Relaxed surfaces of AuSi17Ta36C18 (P-6m2)

Miller indices refer to the conventional cell with roughly a = 9.5 Å, c = 12.6 Å. A slab's termination, or an adsorbate's site, needn't be the most stable one. Unless it was free, the lattice is the bulk crystal's, which may come from another functional.

A (10-10) slab (2 Au, 36 C, 34 Si and 72 Ta atoms), relaxed in r2SCAN with the first 72 atoms held:
144
Lattice="9.5199 0 0 0 12.6113 0 0 0 31.4211" pbc="T T F"
Si 3.151 0 11.935
Si 6.369 0 11.935
Si 0 0 12.054
C 0 3.196 12.054
C 3.167 3.21 12.064
C 6.353 3.21 12.064
C 0 9.415 12.054
C 3.167 9.402 12.064
C 6.353 9.402 12.064
Ta 1.583 1.938 12.967
Ta 4.76 1.915 12.952
Ta 7.937 1.938 12.967
Si 1.613 6.306 12.985
Si 4.76 6.306 13.016
Si 7.907 6.306 12.985
Ta 1.583 10.673 12.967
Ta 4.76 10.697 12.952
Ta 7.937 10.673 12.967
Ta 0 4.412 13.869
Ta 3.181 4.368 13.89
Ta 6.339 4.368 13.89
Ta 0 8.199 13.869
Ta 3.181 8.243 13.89
Ta 6.339 8.243 13.89
Si 1.473 0 14.842
Si 4.76 0 14.802
Si 8.047 0 14.842
C 1.593 3.21 14.791
C 4.76 3.158 14.802
C 7.927 3.21 14.791
C 1.593 9.402 14.791
C 7.927 9.402 14.791
C 4.76 9.454 14.802
Ta 3.158 1.915 15.727
Ta 6.362 1.915 15.727
Ta 0 2.067 15.703
Si 0 6.306 15.699
Si 3.214 6.306 15.694
Si 6.306 6.306 15.694
Ta 0 10.544 15.703
Ta 3.158 10.697 15.727
Ta 6.362 10.697 15.727
Ta 1.598 4.435 16.627
Ta 4.76 4.368 16.625
Ta 7.921 4.435 16.627
Ta 1.598 8.177 16.627
Ta 4.76 8.243 16.625
Ta 7.921 8.177 16.627
Au 0 0 17.55
C 0 3.249 17.55
C 3.186 3.21 17.55
C 6.334 3.21 17.55
C 0 9.363 17.55
C 3.186 9.402 17.55
C 6.334 9.402 17.55
Si 3.081 0 17.628
Si 6.439 0 17.628
Si 4.76 6.306 18.435
Ta 4.76 1.938 18.471
Ta 1.6 2.067 18.473
Ta 7.92 2.067 18.473
Si 1.603 6.306 18.475
Si 7.917 6.306 18.475
Ta 1.6 10.544 18.473
Ta 7.92 10.544 18.473
Ta 4.76 10.673 18.471
Ta 0 4.435 19.396
Ta 3.188 4.412 19.39
Ta 6.332 4.412 19.39
Ta 0 8.177 19.396
Ta 3.188 8.199 19.39
Ta 6.332 8.199 19.39
Si 1.556 6.306 7.401
Si 4.76 6.306 7.409
Si 7.964 6.306 7.401
Ta 0 4.507 8.533
Ta 3.172 4.527 8.512
Ta 6.348 4.527 8.512
Ta 0 8.104 8.533
Ta 3.172 8.084 8.512
Ta 6.348 8.084 8.512
Au 4.76 0 9.051
C 1.584 3.247 9.234
C 4.76 3.234 9.205
C 7.936 3.247 9.234
C 1.584 9.364 9.234
C 4.76 9.377 9.205
C 7.936 9.364 9.234
Si 1.732 0 9.726
Si 7.788 0 9.726
Ta 0 2.019 10.209
Ta 3.158 2.105 10.19
Ta 6.362 2.105 10.19
Ta 3.158 10.506 10.19
Ta 6.362 10.506 10.19
Ta 0 10.592 10.209
Si 0 6.306 10.281
Si 3.175 6.306 10.286
Si 6.345 6.306 10.286
Ta 1.584 4.436 11.182
Ta 4.76 4.442 11.194
Ta 7.936 4.436 11.182
Ta 1.584 8.175 11.182
Ta 4.76 8.169 11.194
Ta 7.936 8.175 11.182
Si 1.619 0 20.136
Si 7.901 0 20.136
Si 4.76 0 20.26
C 1.597 3.233 20.321
C 4.76 3.209 20.316
C 7.923 3.233 20.321
C 1.597 9.379 20.321
C 4.76 9.402 20.316
C 7.923 9.379 20.321
Ta 0 1.897 21.165
Ta 3.175 1.9 21.206
Ta 6.345 1.9 21.206
Ta 0 10.714 21.165
Ta 3.175 10.711 21.206
Ta 6.345 10.711 21.206
Si 3.188 6.306 21.338
Si 6.332 6.306 21.338
Si 0 6.306 21.362
Ta 1.59 4.348 22.103
Ta 4.76 4.339 22.101
Ta 7.93 4.348 22.103
Ta 1.59 8.263 22.103
Ta 4.76 8.273 22.101
Ta 7.93 8.263 22.103
Si 0 0 23.083
C 0 3.24 23.093
C 3.169 3.256 23.123
C 6.351 3.256 23.123
C 0 9.371 23.093
C 3.169 9.355 23.123
C 6.351 9.355 23.123
Si 3.2 0 23.173
Si 6.32 0 23.173
Ta 1.585 1.931 23.686
Ta 7.935 1.931 23.686
Ta 4.76 1.965 23.726
Ta 4.76 10.646 23.726
Ta 1.585 10.681 23.686
Ta 7.935 10.681 23.686

A (10-10) slab (2 Au, 36 C, 34 Si and 72 Ta atoms), relaxed in r2SCAN with the first 63 atoms held:
144
Lattice="9.5199 0 0 0 12.6113 0 0 0 30.5361" pbc="T T F"
Si 0 6.306 12.016
Ta 0 1.938 12.051
Ta 3.16 2.067 12.054
Ta 6.36 2.067 12.054
Si 3.157 6.306 12.056
Si 6.363 6.306 12.056
Ta 3.16 10.544 12.054
Ta 6.36 10.544 12.054
Ta 0 10.673 12.051
Ta 1.572 4.412 12.971
Ta 4.76 4.435 12.977
Ta 7.948 4.412 12.971
Ta 1.572 8.199 12.971
Ta 4.76 8.177 12.977
Ta 7.948 8.199 12.971
Si 3.151 0 13.76
Si 6.369 0 13.76
Si 0 0 13.879
C 0 3.196 13.879
C 3.167 3.21 13.89
C 6.353 3.21 13.89
C 0 9.415 13.879
C 3.167 9.402 13.89
C 6.353 9.402 13.89
Ta 1.583 1.938 14.793
Ta 4.76 1.915 14.777
Ta 7.937 1.938 14.793
Si 1.613 6.306 14.81
Si 4.76 6.306 14.842
Si 7.907 6.306 14.81
Ta 1.583 10.673 14.793
Ta 4.76 10.697 14.777
Ta 7.937 10.673 14.793
Ta 0 4.412 15.694
Ta 3.181 4.368 15.715
Ta 6.339 4.368 15.715
Ta 0 8.199 15.694
Ta 3.181 8.243 15.715
Ta 6.339 8.243 15.715
Si 4.76 0 16.627
C 1.593 3.21 16.616
C 4.76 3.158 16.627
C 7.927 3.21 16.616
C 1.593 9.402 16.616
C 7.927 9.402 16.616
C 4.76 9.454 16.627
Si 1.473 0 16.667
Si 8.047 0 16.667
Ta 0 2.067 17.528
Si 0 6.306 17.524
Si 3.214 6.306 17.52
Si 6.306 6.306 17.52
Ta 0 10.544 17.528
Ta 3.158 1.915 17.552
Ta 6.362 1.915 17.552
Ta 3.158 10.697 17.552
Ta 6.362 10.697 17.552
Ta 1.598 4.435 18.452
Ta 4.76 4.368 18.451
Ta 7.921 4.435 18.452
Ta 1.598 8.177 18.452
Ta 4.76 8.243 18.451
Ta 7.921 8.177 18.452
Ta 4.76 4.75 7.649
Ta 4.76 7.862 7.649
Ta 1.573 4.705 7.662
Ta 7.947 4.705 7.662
Ta 1.573 7.906 7.662
Ta 7.947 7.906 7.662
C 0 3.363 8.228
C 3.174 3.419 8.21
C 6.346 3.419 8.21
C 0 9.248 8.228
C 3.174 9.192 8.21
C 6.346 9.192 8.21
Si 3.187 0 8.981
Si 6.333 0 8.981
Ta 1.606 2.192 9.201
Ta 7.914 2.192 9.201
Ta 4.76 2.251 9.153
Ta 1.606 10.419 9.201
Ta 4.76 10.36 9.153
Ta 7.914 10.419 9.201
Si 0 0 9.288
Si 1.564 6.306 9.514
Si 4.76 6.306 9.543
Si 7.956 6.306 9.514
Ta 0 4.403 10.273
Ta 3.167 4.44 10.279
Ta 6.353 4.44 10.279
Ta 0 8.209 10.273
Ta 3.167 8.171 10.279
Ta 6.353 8.171 10.279
Au 4.76 0 10.984
Si 1.714 0 11.121
Si 7.806 0 11.121
C 1.569 3.191 11.143
C 4.76 3.212 11.121
C 7.951 3.191 11.143
C 1.569 9.42 11.143
C 4.76 9.399 11.121
C 7.951 9.42 11.143
Au 0 0 19.391
Si 3.05 0 19.415
Si 6.47 0 19.415
C 3.186 3.235 19.383
C 6.334 3.235 19.383
C 0 3.287 19.391
C 0 9.324 19.391
C 3.186 9.377 19.383
C 6.334 9.377 19.383
Si 1.607 6.306 20.206
Si 7.913 6.306 20.206
Ta 4.76 1.894 20.268
Ta 1.603 2.068 20.291
Ta 7.917 2.068 20.291
Si 4.76 6.306 20.281
Ta 1.603 10.543 20.291
Ta 7.917 10.543 20.291
Ta 4.76 10.717 20.268
Ta 3.19 4.438 21.215
Ta 6.33 4.438 21.215
Ta 3.19 8.174 21.215
Ta 6.33 8.174 21.215
Ta 0 4.538 21.353
Ta 0 8.073 21.353
Si 1.636 0 22.114
Si 7.884 0 22.114
Si 4.76 0 22.226
C 1.593 3.243 22.2
C 7.927 3.243 22.2
C 4.76 3.291 22.188
C 4.76 9.32 22.188
C 1.593 9.369 22.2
C 7.927 9.369 22.2
Si 1.849 6.306 22.591
Si 7.671 6.306 22.591
Ta 0 1.924 22.734
Ta 0 10.688 22.734
Ta 3.183 1.971 22.778
Ta 6.337 1.971 22.778
Ta 3.183 10.64 22.778
Ta 6.337 10.64 22.778
Si 0 6.306 23.887

A (10-11) slab (2 Au, 36 C, 34 Si and 72 Ta atoms), relaxed in r2SCAN with the first 48 atoms held:
144
Lattice="9.5199 0 0 4.76 15.067 0 0 0 27.8489" pbc="T T F"
Ta 1.572 1.344 12.071
Ta 4.76 1.323 12.064
Ta 7.948 1.344 12.071
Ta 7.941 11.703 12.272
Ta 11.099 11.703 12.272
Ta 4.76 11.752 12.279
C 6.353 10.24 12.392
C 9.52 10.191 12.373
C 12.687 10.24 12.392
Ta 7.918 8.645 12.467
Ta 11.122 8.645 12.467
Ta 4.76 8.785 12.53
Ta 3.16 3.809 12.587
Ta 6.36 3.809 12.587
Si 6.373 13.82 12.575
Si 9.52 13.803 12.601
Si 12.667 13.82 12.575
Ta 9.52 3.918 12.655
Au 4.76 6.044 12.945
Si 7.841 6.002 13.011
Si 11.198 6.002 13.011
C 3.167 1.848 13.498
C 6.353 1.848 13.498
C 9.52 1.866 13.497
Ta 4.76 14.921 14.351
Ta 7.941 14.947 14.393
Ta 11.099 14.947 14.393
Ta 9.52 10.206 14.561
Ta 6.358 10.261 14.599
Ta 12.681 10.261 14.599
C 7.946 8.731 14.701
C 11.094 8.731 14.701
C 4.76 8.764 14.723
Ta 9.52 7.163 14.776
Ta 3.16 7.269 14.849
Ta 6.36 7.269 14.849
Si 4.76 12.335 14.846
Si 7.974 12.338 14.843
Si 11.066 12.338 14.843
Ta 1.583 2.418 14.95
Ta 4.76 2.446 14.95
Ta 7.937 2.418 14.95
Si 3.151 4.606 15.146
Si 6.369 4.606 15.146
Si 9.52 4.541 15.245
C 1.593 0.356 15.781
C 4.76 0.394 15.818
C 7.927 0.356 15.781
Si 1.423 1.963 7.454
Si 8.097 1.963 7.454
Ta 4.76 4.481 7.533
Si 4.76 1.92 7.557
Ta 1.548 4.537 7.597
Ta 7.972 4.537 7.597
C 6.348 13.261 7.689
C 9.52 13.288 7.701
C 12.692 13.261 7.689
Ta 4.76 14.768 7.842
Ta 7.92 14.781 7.856
Ta 11.12 14.781 7.856
Si 4.76 9.197 7.97
Si 7.839 9.185 8.006
Si 11.201 9.185 8.006
Ta 4.76 11.836 8.01
Ta 7.94 11.845 8.018
Ta 11.1 11.845 8.018
Ta 3.207 6.984 8.213
Ta 6.313 6.984 8.213
Ta 9.52 7.014 8.235
C 3.157 4.84 8.882
C 6.363 4.84 8.882
C 9.52 4.897 8.97
Ta 3.159 2.794 9.711
Ta 6.361 2.794 9.711
Ta 9.52 2.854 9.773
Ta 6.349 13.232 10.045
Ta 12.691 13.232 10.045
Ta 9.52 10.123 10.141
C 4.76 11.704 10.136
C 7.939 11.695 10.136
C 11.101 11.695 10.136
Ta 9.52 13.241 10.062
Ta 6.339 10.146 10.158
Ta 12.701 10.146 10.158
Si 3.161 0.272 10.271
Si 6.359 0.272 10.271
Si 9.52 0.293 10.255
Ta 4.76 5.298 10.272
Ta 7.909 5.42 10.395
Ta 11.131 5.42 10.395
Si 3.316 7.538 10.681
Si 6.204 7.538 10.681
Si 9.52 7.533 10.679
C 4.76 3.288 11.143
C 1.581 3.329 11.175
C 7.939 3.329 11.175
Ta 6.348 13.409 16.681
Ta 9.52 13.436 16.699
Ta 12.691 13.409 16.681
Ta 4.76 8.753 16.905
Ta 7.945 8.757 16.901
Ta 11.095 8.757 16.901
Ta 4.76 5.654 17.003
Ta 7.936 5.664 17.017
Ta 11.104 5.664 17.017
C 3.165 7.246 17.019
C 6.355 7.246 17.019
C 9.52 7.241 16.996
Ta 9.52 0.912 17.188
Ta 3.174 0.951 17.212
Ta 6.346 0.951 17.212
Si 6.34 10.827 17.234
Si 9.52 10.843 17.192
Si 12.7 10.827 17.234
Si 1.557 3.029 17.534
Si 7.963 3.029 17.534
Si 4.76 3.061 17.501
C 7.933 13.936 18.097
C 11.107 13.936 18.097
C 4.76 13.971 18.12
Ta 3.174 7.159 19.135
Ta 6.346 7.159 19.135
Ta 9.52 7.18 19.124
Ta 3.165 4.197 19.187
Ta 6.355 4.197 19.187
Ta 9.52 4.267 19.173
Ta 7.931 11.92 19.177
Ta 11.109 11.92 19.177
Ta 4.76 11.959 19.181
C 4.76 5.667 19.359
C 7.932 5.695 19.363
C 11.107 5.695 19.363
Ta 6.391 14.513 19.453
Ta 9.52 14.483 19.465
Ta 12.648 14.513 19.453
Si 4.76 9.27 19.677
Si 7.908 9.257 19.68
Si 11.131 9.257 19.68
Si 3.451 1.656 19.938
Si 6.069 1.656 19.938
Au 9.52 1.58 20.17
C 6.358 12.677 20.246
C 12.682 12.677 20.246
C 9.52 12.599 20.252
